Relaxed structures: I-42d AgGaTe2(101) on Fm-3m Mg2Ge(110)

2 cells of AgGaTe2(101) on 3 of Mg2Ge(110), with [010] along [001]; the film is strained by +0.4% and −1.2% in the plane and +0.4% along its normal. The learned potential PET-MAD placed the film on the substrate, for up to three pairs of terminations. DFT then relaxed up to 6 Å on each side of the interface, with the rest of the substrate held and the rest of the film rigid, and the same atoms of each slab alone.

The interface (16 Ag, 16 Ga, 30 Ge, 60 Mg and 32 Te atoms), relaxed in r2SCAN+rVV10:
154
Lattice="0 6.3425 0 -13.4545 0 0 0 0 57.6" pbc="T T F"
Ge -11.211 3.172 7.206
Ge -6.726 3.172 7.206
Ge -2.241 3.172 7.206
Mg -8.969 1.714 7.298
Mg -4.484 1.714 7.298
Mg 0.001 1.714 7.298
Mg -8.969 4.628 7.301
Mg -4.484 4.628 7.301
Mg 0.001 4.628 7.301
Ge -8.97 0 9.421
Ge -4.485 0 9.421
Ge 0 0 9.421
Mg -11.212 1.612 9.452
Mg -6.727 1.612 9.452
Mg -2.242 1.612 9.452
Mg -11.211 4.731 9.451
Mg -6.726 4.731 9.451
Mg -2.241 4.731 9.451
Mg -8.97 1.586 11.719
Mg -4.485 1.586 11.719
Mg 0 1.586 11.719
Ge -11.212 3.171 11.719
Ge -6.727 3.171 11.719
Ge -2.242 3.171 11.719
Mg -8.97 4.757 11.719
Mg -4.485 4.757 11.719
Mg 0 4.757 11.719
Ge -8.97 0 13.961
Ge -4.485 0 13.961
Ge 0 0 13.961
Mg -11.212 1.586 13.961
Mg -6.727 1.586 13.961
Mg -2.242 1.586 13.961
Mg -11.212 4.757 13.961
Mg -6.727 4.757 13.961
Mg -2.242 4.757 13.961
Mg -8.97 1.586 16.204
Mg -4.485 1.586 16.204
Mg 0 1.586 16.204
Ge -11.212 3.171 16.204
Ge -6.727 3.171 16.204
Ge -2.242 3.171 16.204
Mg -8.97 4.757 16.204
Mg -4.485 4.757 16.204
Mg 0 4.757 16.204
Ge -8.97 0 18.446
Ge -4.485 0 18.446
Ge 0 0 18.446
Mg -11.212 1.586 18.446
Mg -6.727 1.586 18.446
Mg -2.242 1.586 18.446
Mg -11.212 4.757 18.446
Mg -6.727 4.757 18.446
Mg -2.242 4.757 18.446
Mg -8.97 1.586 20.688
Mg -4.485 1.586 20.688
Mg 0 1.586 20.688
Ge -11.212 3.171 20.688
Ge -6.727 3.171 20.688
Ge -2.242 3.171 20.688
Mg -8.97 4.757 20.688
Mg -4.485 4.757 20.688
Mg 0 4.757 20.688
Ge -4.494 0.01 22.948
Ge -0.007 0.012 22.87
Mg -11.214 1.584 22.92
Mg -2.25 1.603 22.94
Mg -11.223 4.754 22.919
Mg -6.721 4.765 22.939
Mg -2.243 4.773 22.941
Mg -6.729 1.578 22.962
Ge -8.963 6.332 22.952
Mg -13.45 1.592 25.117
Ge -11.213 3.153 25.142
Mg -8.992 4.632 25.096
Mg -13.416 4.79 25.126
Mg -9.038 1.547 25.21
Mg -4.444 1.627 25.216
Ge -2.251 3.211 25.21
Mg -4.497 4.778 25.185
Ge -6.732 3.162 25.269
Ge -13.438 0.053 27.229
Mg -2.151 4.952 27.324
Ge -4.498 0.061 27.438
Mg -6.838 1.407 27.361
Ge -9.008 6.142 27.361
Mg -11.35 1.595 27.501
Mg -2.098 1.643 27.522
Mg -11.246 4.645 27.506
Mg -6.661 4.727 27.53
Ag -4.736 2.046 29.152
Ag -13.239 4.844 29.328
Te -8.794 1.114 29.669
Ag -11.122 3.031 29.789
Te -2.215 3.451 29.755
Ag -4.093 5.695 29.917
Te -6.166 3.95 30.879
Te -12.757 0.701 31.107
Ga -8.226 5.62 31.534
Ga -1.355 2.111 31.859
Te -3.551 0.73 32.308
Te -10.18 3.997 32.287
Ga -5.553 2.337 32.982
Ga -12.221 5.438 33.067
Te -7.516 0.715 33.633
Te -0.799 3.883 33.699
Ag -9.65 2.301 34.451
Ag -2.923 5.472 34.451
Te -11.683 0.57 35.153
Te -4.956 3.742 35.153
Ag -0.268 2.293 35.856
Ag -6.995 5.464 35.856
Te -2.371 0.693 36.66
Te -9.098 3.865 36.66
Ga -4.369 2.286 37.261
Ga -11.096 5.457 37.261
Te -6.419 0.809 37.964
Te -13.146 3.981 37.964
Ga -8.466 2.29 38.668
Ga -1.739 5.461 38.668
Te -10.453 0.688 39.271
Te -3.726 3.86 39.271
Ag -12.546 2.301 40.071
Ag -5.818 5.472 40.071
Te -1.124 0.57 40.773
Te -7.851 3.742 40.773
Ag -3.164 2.293 41.476
Ag -9.891 5.464 41.476
Te -5.267 0.693 42.28
Te -11.994 3.865 42.28
Ga -7.265 2.286 42.881
Ga -0.537 5.457 42.881
Te -9.315 0.809 43.583
Te -2.588 3.981 43.583
Ga -11.361 2.29 44.288
Ga -4.634 5.461 44.288
Te -13.348 0.688 44.89
Te -6.621 3.86 44.89
Ag -2.024 2.264 45.707
Ag -8.751 5.435 45.707
Te -4.07 0.538 46.412
Te -10.797 3.71 46.412
Ag -5.95 2.431 47.171
Ag -12.677 5.602 47.171
Te -8.159 0.818 47.8
Te -1.431 3.99 47.8
Ga -10.282 2.25 48.56
Ga -3.555 5.421 48.56
Ga -0.994 1.891 49.221
Ga -7.721 5.062 49.221
Te -12.182 0.697 49.491
Te -5.455 3.868 49.491
Te -2.931 0.775 50.432
Te -9.658 3.947 50.432

The strained slab of I-42d AgGaTe2(101) alone (16 Ag, 16 Ga and 32 Te atoms), relaxed in r2SCAN+rVV10:
64
Lattice="0 6.3425 0 -13.4545 0 0 0 0 34.56" pbc="T T F"
Te -8.838 0.089 6.668
Te -2.111 3.26 6.668
Ag -7.409 2.167 7.336
Ag -0.682 5.339 7.336
Ag -10.23 1.967 8.063
Ag -3.503 5.139 8.063
Te -12.797 0.868 8.582
Te -6.069 4.039 8.582
Ga -1.467 2.414 9.03
Ga -8.194 5.585 9.03
Te -3.472 0.871 9.826
Te -10.199 4.042 9.826
Ga -5.567 2.319 10.521
Ga -12.294 5.491 10.521
Te -7.564 0.736 11.114
Te -0.837 3.907 11.114
Ag -9.668 2.335 11.928
Ag -2.941 5.507 11.928
Te -11.701 0.605 12.63
Te -4.974 3.776 12.63
Ag -0.286 2.328 13.333
Ag -7.013 5.499 13.333
Te -2.389 0.728 14.137
Te -9.116 3.899 14.137
Ga -4.387 2.32 14.738
Ga -11.114 5.492 14.738
Te -6.437 0.844 15.441
Te -13.165 4.015 15.441
Ga -8.484 2.324 16.145
Ga -1.757 5.495 16.145
Te -10.471 0.723 16.748
Te -3.744 3.894 16.748
Ag -12.564 2.335 17.548
Ag -5.836 5.507 17.548
Te -1.142 0.605 18.25
Te -7.869 3.776 18.25
Ag -3.182 2.328 18.953
Ag -9.909 5.499 18.953
Te -5.285 0.728 19.757
Te -12.012 3.899 19.757
Ga -7.283 2.32 20.358
Ga -0.555 5.492 20.358
Te -9.333 0.844 21.06
Te -2.606 4.015 21.06
Ga -11.379 2.324 21.765
Ga -4.652 5.495 21.765
Te -13.367 0.723 22.367
Te -6.639 3.894 22.367
Ag -2.042 2.298 23.184
Ag -8.769 5.47 23.184
Te -4.088 0.573 23.889
Te -10.815 3.744 23.889
Ag -5.968 2.466 24.648
Ag -12.695 5.637 24.648
Te -8.177 0.853 25.276
Te -1.449 4.024 25.276
Ga -10.3 2.284 26.037
Ga -3.573 5.455 26.037
Ga -1.012 1.926 26.698
Ga -7.739 5.097 26.698
Te -12.2 0.731 26.968
Te -5.473 3.902 26.968
Te -2.949 0.81 27.909
Te -9.676 3.981 27.909

The interface (16 Ag, 16 Ga, 30 Ge, 60 Mg and 32 Te atoms), relaxed in r2SCAN+rVV10:
154
Lattice="0 6.3425 0 -13.4545 0 0 0 0 57.6" pbc="T T F"
Ge -11.211 3.172 7.121
Ge -6.726 3.172 7.121
Ge -2.241 3.172 7.121
Mg -8.969 1.714 7.214
Mg -4.484 1.714 7.214
Mg 0.001 1.714 7.214
Mg -8.969 4.628 7.217
Mg -4.484 4.628 7.217
Mg 0.001 4.628 7.217
Ge -8.97 0 9.337
Ge -4.485 0 9.337
Ge 0 0 9.337
Mg -11.212 1.612 9.368
Mg -6.727 1.612 9.368
Mg -2.242 1.612 9.368
Mg -11.211 4.731 9.367
Mg -6.726 4.731 9.367
Mg -2.241 4.731 9.367
Mg -8.97 1.586 11.634
Mg -4.485 1.586 11.634
Mg 0 1.586 11.634
Ge -11.212 3.171 11.634
Ge -6.727 3.171 11.634
Ge -2.242 3.171 11.634
Mg -8.97 4.757 11.634
Mg -4.485 4.757 11.634
Mg 0 4.757 11.634
Ge -8.97 0 13.877
Ge -4.485 0 13.877
Ge 0 0 13.877
Mg -11.212 1.586 13.877
Mg -6.727 1.586 13.877
Mg -2.242 1.586 13.877
Mg -11.212 4.757 13.877
Mg -6.727 4.757 13.877
Mg -2.242 4.757 13.877
Mg -8.97 1.586 16.119
Mg -4.485 1.586 16.119
Mg 0 1.586 16.119
Ge -11.212 3.171 16.119
Ge -6.727 3.171 16.119
Ge -2.242 3.171 16.119
Mg -8.97 4.757 16.119
Mg -4.485 4.757 16.119
Mg 0 4.757 16.119
Ge -8.97 0 18.362
Ge -4.485 0 18.362
Ge 0 0 18.362
Mg -11.212 1.586 18.362
Mg -6.727 1.586 18.362
Mg -2.242 1.586 18.362
Mg -11.212 4.757 18.362
Mg -6.727 4.757 18.362
Mg -2.242 4.757 18.362
Mg -8.97 1.586 20.604
Mg -4.485 1.586 20.604
Mg 0 1.586 20.604
Ge -11.212 3.171 20.604
Ge -6.727 3.171 20.604
Ge -2.242 3.171 20.604
Mg -8.97 4.757 20.604
Mg -4.485 4.757 20.604
Mg 0 4.757 20.604
Ge -0.007 0.006 22.764
Mg -2.253 1.592 22.841
Mg -11.221 4.759 22.83
Ge -4.498 0 22.89
Mg -11.215 1.58 22.851
Mg -6.725 1.574 22.88
Mg -6.715 4.749 22.87
Mg -2.249 4.762 22.852
Ge -8.956 6.325 22.878
Mg -0.031 1.576 25.021
Mg -8.995 4.62 25.027
Mg -13.417 4.808 25.014
Mg -8.975 1.543 25.137
Mg -4.439 1.613 25.137
Ge -11.219 3.171 25.075
Ge -2.246 3.182 25.085
Mg -4.495 4.742 25.144
Ge -6.726 3.12 25.226
Mg -2.134 4.956 27.11
Ge -0.013 0.044 27.179
Mg -11.317 1.468 27.184
Ge -9.106 6.143 27.259
Ge -4.492 0.084 27.403
Mg -6.736 4.822 27.365
Mg -6.767 1.555 27.535
Mg -2.155 1.685 27.462
Mg -11.432 4.639 27.484
Te -8.872 1.023 29.6
Te -2.092 3.654 29.573
Ga -4.149 5.433 29.635
Ga -11.292 2.715 29.731
Te -6.309 3.892 30.178
Te -12.848 0.721 30.716
Ga -8.296 5.35 31.283
Ga -1.499 1.91 31.503
Te -3.684 0.515 31.84
Te -10.256 3.769 31.942
Ag -5.684 2.347 32.508
Ag -12.422 5.244 32.748
Te -7.61 0.452 33.371
Te -1.068 3.615 33.454
Ag -9.736 2.07 34.109
Ag -3.114 5.354 34.079
Te -11.901 0.542 34.903
Te -5.174 3.713 34.903
Ga -0.445 2.134 35.504
Ga -7.172 5.306 35.504
Te -2.495 0.658 36.206
Te -9.222 3.829 36.206
Ga -4.542 2.138 36.911
Ga -11.269 5.309 36.911
Te -6.529 0.537 37.513
Te -13.256 3.708 37.513
Ag -8.621 2.149 38.314
Ag -1.894 5.321 38.314
Te -10.654 0.419 39.015
Te -3.927 3.59 39.015
Ag -12.694 2.142 39.718
Ag -5.967 5.313 39.718
Te -1.342 0.542 40.522
Te -8.07 3.713 40.522
Ga -3.34 2.134 41.124
Ga -10.068 5.306 41.124
Te -5.391 0.658 41.826
Te -12.118 3.829 41.826
Ga -7.437 2.138 42.53
Ga -0.71 5.309 42.53
Te -9.424 0.537 43.133
Te -2.697 3.708 43.133
Ag -11.517 2.149 43.933
Ag -4.79 5.321 43.933
Te -0.095 0.419 44.635
Te -6.823 3.59 44.635
Ag -2.135 2.142 45.338
Ag -8.862 5.313 45.338
Te -4.236 0.542 46.159
Te -10.963 3.714 46.159
Ga -6.232 2.135 46.743
Ga -12.959 5.306 46.743
Te -8.325 0.678 47.442
Te -1.597 3.85 47.442
Ga -10.339 2.21 48.244
Ga -3.612 5.381 48.244
Te -12.488 0.689 48.683
Te -5.761 3.861 48.683
Ag -1.605 1.766 49.199
Ag -8.332 4.937 49.199
Ag -4.438 1.946 49.89
Ag -11.165 5.117 49.89
Te -9.712 3.07 50.617
Te -2.985 6.241 50.617

The strained slab of I-42d AgGaTe2(101) alone (16 Ag, 16 Ga and 32 Te atoms), relaxed in r2SCAN+rVV10:
64
Lattice="0 6.3425 0 -13.4545 0 0 0 0 34.56" pbc="T T F"
Te -8.886 0.55 6.659
Te -2.156 3.722 6.658
Te -13.074 0.504 7.612
Te -6.345 3.676 7.612
Ga -10.802 1.672 7.88
Ga -4.072 4.844 7.88
Ga -1.527 2.046 8.537
Ga -8.254 5.216 8.537
Te -3.657 0.608 9.271
Te -10.384 3.778 9.272
Ag -5.852 2.236 9.912
Ag -12.579 5.407 9.912
Te -7.726 0.328 10.675
Te -0.999 3.499 10.675
Ag -9.773 2.067 11.36
Ag -3.046 5.239 11.359
Te -11.899 0.479 12.195
Te -5.172 3.65 12.195
Ga -0.443 2.072 12.796
Ga -7.17 5.243 12.796
Te -2.493 0.595 13.499
Te -9.22 3.766 13.499
Ga -4.54 2.075 14.203
Ga -11.267 5.247 14.203
Te -6.527 0.474 14.806
Te -13.254 3.645 14.806
Ag -8.62 2.087 15.606
Ag -1.892 5.258 15.606
Te -10.652 0.356 16.308
Te -3.925 3.528 16.308
Ag -12.692 2.079 17.011
Ag -5.965 5.25 17.011
Te -1.34 0.479 17.814
Te -8.068 3.65 17.814
Ga -3.338 2.072 18.416
Ga -10.066 5.243 18.416
Te -5.389 0.595 19.118
Te -12.116 3.766 19.118
Ga -7.435 2.075 19.822
Ga -0.708 5.247 19.822
Te -9.422 0.474 20.425
Te -2.695 3.645 20.425
Ag -11.515 2.087 21.225
Ag -4.788 5.258 21.225
Te -0.093 0.356 21.927
Te -6.821 3.528 21.927
Ag -2.133 2.079 22.63
Ag -8.86 5.25 22.63
Te -4.234 0.48 23.451
Te -10.961 3.651 23.451
Ga -6.23 2.072 24.035
Ga -12.957 5.243 24.035
Te -8.323 0.616 24.734
Te -1.595 3.787 24.734
Ga -10.337 2.147 25.537
Ga -3.61 5.318 25.537
Te -12.487 0.626 25.976
Te -5.759 3.798 25.976
Ag -1.603 1.704 26.491
Ag -8.33 4.875 26.491
Ag -4.436 1.883 27.183
Ag -11.163 5.055 27.183
Te -9.71 3.007 27.91
Te -2.983 6.178 27.91
